Relaxed surfaces of Ta3Te2 (I4/mmm)

Miller indices refer to the conventional cell with roughly a = 3.5 Å, c = 19.1 Å. A slab's termination, or an adsorbate's site, needn't be the most stable one. Unless it was free, the lattice is the bulk crystal's, which may come from another functional.

A (001) slab (6 Ta and 4 Te atoms), relaxed in r2SCAN:
10
Lattice="3.4878 0 0 0 3.4878 0 0 0 30.4147" pbc="T T F"
Te 0 0 7.457
Ta 1.744 1.744 8.976
Ta 0 0 10.461
Ta 1.744 1.744 11.949
Te 0 0 13.47
Te 1.744 1.744 16.944
Ta 0 0 18.466
Ta 1.744 1.744 19.954
Ta 0 0 21.439
Te 1.744 1.744 22.958

A (113) slab (27 Ta and 18 Te atoms), relaxed in r2SCAN:
45
Lattice="4.9325 0 0 2.4663 20.386 0 0 0 26.2761" pbc="T T F"
Te 4.933 15.757 7.046
Te 2.466 4.919 8.228
Ta 2.466 16.566 8.31
Ta 4.933 17.858 8.893
Te 2.466 0.247 9.249
Ta 4.933 5.79 9.444
Ta 2.466 19.143 9.489
Te 2.466 14.059 9.606
Ta 2.466 7.104 9.973
Ta 4.933 15.497 10.183
Te 2.466 9.876 10.376
Ta 4.933 8.382 10.574
Te 4.933 3.31 10.749
Ta 2.466 16.897 10.977
Ta 2.466 4.709 11.324
Ta 4.933 18.418 11.521
Te 4.933 13.198 11.894
Ta 4.933 6.161 12.119
Te 2.466 19.782 12.228
Ta 2.466 14.493 12.49
Ta 2.466 7.735 12.648
Te 2.466 2.339 12.997
Ta 4.933 15.91 13.138
Te 4.933 9.096 13.279
Ta 4.933 3.7 13.628
Ta 2.466 17.328 13.787
Te 2.466 12.039 14.048
Ta 2.466 5.274 14.157
Te 4.933 18.623 14.382
Ta 4.933 13.403 14.755
Ta 4.933 6.726 14.952
Ta 2.466 14.924 15.299
Te 2.466 8.125 15.527
Ta 2.466 3.053 15.703
Te 4.933 1.559 15.9
Ta 4.933 16.324 16.093
Ta 4.933 4.331 16.303
Te 2.466 17.762 16.67
Ta 2.466 5.645 16.832
Ta 2.466 12.678 16.788
Te 4.933 11.188 17.027
Ta 4.933 13.963 17.383
Te 4.933 6.516 18.048
Ta 2.466 15.255 17.966
Te 4.933 16.064 19.231

A (110) slab (18 Ta and 12 Te atoms), relaxed in r2SCAN:
30
Lattice="4.9325 0 0 -2.4663 9.498 0 0 0 27.2313" pbc="T T F"
Te 0 2.691 6.926
Te 2.466 6.807 6.926
Ta 0 0 7.696
Ta 2.466 1.428 7.709
Ta 0 8.07 7.709
Ta 0 1.609 9.881
Te 2.466 3.14 9.942
Te 0 6.358 9.942
Ta 2.466 7.889 9.881
Ta 2.466 0 9.985
Ta 0 0 12.344
Ta 2.466 1.507 12.374
Te 0 2.993 12.398
Te 2.466 6.505 12.398
Ta 0 7.991 12.374
Te 2.466 2.993 14.833
Te 0 6.505 14.833
Ta 2.466 0 14.887
Ta 0 1.507 14.858
Ta 2.466 7.991 14.858
Ta 0 0 17.246
Te 0 3.14 17.289
Te 2.466 6.358 17.289
Ta 2.466 1.609 17.35
Ta 0 7.889 17.35
Ta 2.466 0 19.535
Ta 0 1.428 19.522
Ta 2.466 8.07 19.522
Te 2.466 2.691 20.306
Te 0 6.807 20.306

A (116) slab (18 Ta and 12 Te atoms), relaxed in r2SCAN with the first 12 atoms held:
30
Lattice="4.9325 0 0 0 12.0397 0 0 0 28.3255" pbc="T T F"
Ta 0 2.604 12.159
Ta 2.466 10.781 12.276
Te 2.466 3.804 13.093
Ta 0 11.954 13.19
Te 2.466 8.066 13.287
Ta 2.466 1.088 14.104
Ta 0 9.265 14.221
Te 0 2.288 15.039
Ta 2.466 10.439 15.136
Te 0 6.55 15.232
Ta 0 11.613 16.05
Ta 2.466 7.75 16.167
Te 0 1.085 7.168
Ta 2.466 1.582 8.564
Te 2.466 10.913 9.33
Ta 0 2.718 9.433
Ta 0 0.133 10.203
Ta 2.466 3.844 10.294
Te 0 5.334 10.437
Ta 2.466 1.336 11.255
Te 0 9.568 11.377
Te 2.466 0.786 16.949
Ta 0 9.018 17.07
Te 2.466 5.02 17.888
Ta 0 6.509 18.031
Ta 2.466 10.221 18.122
Ta 2.466 7.636 18.893
Te 0 11.481 18.996
Ta 0 8.772 19.761
Te 2.466 9.268 21.157

A (116) slab (27 Ta and 18 Te atoms), relaxed in r2SCAN with the first 11 atoms held:
45
Lattice="4.9325 0 0 0 12.0397 0 0 0 34.1624" pbc="T T F"
Ta 2.466 10.439 15.136
Te 0 6.55 15.232
Ta 0 11.613 16.05
Ta 2.466 7.75 16.167
Te 2.466 0.772 16.984
Ta 0 8.923 17.081
Te 2.466 5.034 17.178
Ta 2.466 10.097 17.995
Ta 0 6.234 18.113
Te 0 11.297 18.93
Ta 2.466 7.408 19.027
Te 0 1.217 7.238
Ta 2.466 1.702 8.647
Te 2.466 11.008 9.336
Ta 0 2.832 9.517
Ta 0 0.214 10.234
Ta 2.466 3.935 10.414
Te 0 5.431 10.57
Ta 2.466 1.403 11.316
Te 0 9.604 11.364
Ta 0 2.745 12.221
Ta 2.466 10.766 12.262
Te 2.466 3.908 13.227
Ta 0 11.989 13.162
Te 2.466 8.065 13.279
Ta 2.466 1.117 14.128
Ta 0 9.268 14.24
Te 0 2.274 15.052
Te 0 3.533 19.11
Ta 0 8.579 19.922
Ta 2.466 4.69 20.034
Te 2.466 1.899 20.935
Te 2.466 9.781 20.884
Ta 0 5.857 21
Ta 0 3.062 21.941
Ta 2.466 7.08 21.9
Ta 2.466 4.404 22.847
Te 0 8.242 22.798
Te 0 0.376 23.592
Ta 2.466 1.872 23.749
Ta 0 5.593 23.928
Ta 0 2.975 24.645
Te 2.466 6.839 24.827
Ta 2.466 4.105 25.515
Te 0 4.589 26.924

A (114) slab (18 Ta and 12 Te atoms), relaxed in r2SCAN:
30
Lattice="4.9325 0 0 2.4663 10.7024 0 0 0 28.6166" pbc="T T F"
Te 2.466 4.135 7.128
Ta 4.933 4.858 8.425
Ta 2.466 6.118 9.094
Te 4.933 2.286 9.583
Te 2.466 8.857 9.685
Ta 4.933 7.364 9.781
Ta 2.466 3.664 10.25
Ta 4.933 5.026 11.106
Te 2.466 1.249 11.812
Ta 2.466 6.491 11.78
Ta 4.933 2.568 12.497
Te 4.933 7.809 12.559
Ta 2.466 3.912 13.187
Ta 4.933 5.225 13.928
Te 4.933 0.105 13.964
Ta 2.466 1.403 14.689
Te 2.466 6.523 14.652
Ta 4.933 2.717 15.43
Ta 2.466 4.06 16.12
Te 4.933 9.522 16.057
Ta 4.933 0.137 16.837
Te 4.933 5.379 16.804
Ta 2.466 1.603 17.511
Ta 4.933 2.964 18.366
Ta 4.933 9.966 18.835
Te 2.466 8.474 18.932
Te 2.466 4.342 19.034
Ta 4.933 0.51 19.523
Ta 2.466 1.77 20.192
Te 4.933 2.494 21.489

A (112) slab (18 Ta and 12 Te atoms), relaxed in r2SCAN:
30
Lattice="4.9325 0 0 0 9.8129 0 0 0 28.3477" pbc="T T F"
Te 0 6.124 7.017
Ta 2.466 7.144 8.096
Te 0 1.512 8.376
Ta 0 8.526 8.449
Ta 2.466 0.089 8.823
Te 2.466 4.914 9.819
Ta 0 6.41 10.151
Ta 2.466 7.94 10.662
Ta 0 9.524 10.967
Te 2.466 1.177 11.422
Te 0 4.432 12.234
Ta 2.466 5.876 12.589
Ta 0 7.343 12.944
Ta 2.466 8.791 13.357
Te 0 0.412 13.753
Te 2.466 3.823 14.594
Ta 0 5.256 14.991
Ta 2.466 6.704 15.404
Ta 0 8.171 15.759
Te 2.466 9.615 16.114
Te 0 3.057 16.926
Ta 2.466 4.524 17.381
Ta 0 6.107 17.686
Ta 2.466 7.637 18.196
Te 0 9.134 18.528
Ta 0 4.146 19.525
Ta 2.466 5.521 19.898
Te 2.466 2.722 19.972
Ta 0 6.903 20.252
Te 2.466 7.923 21.331
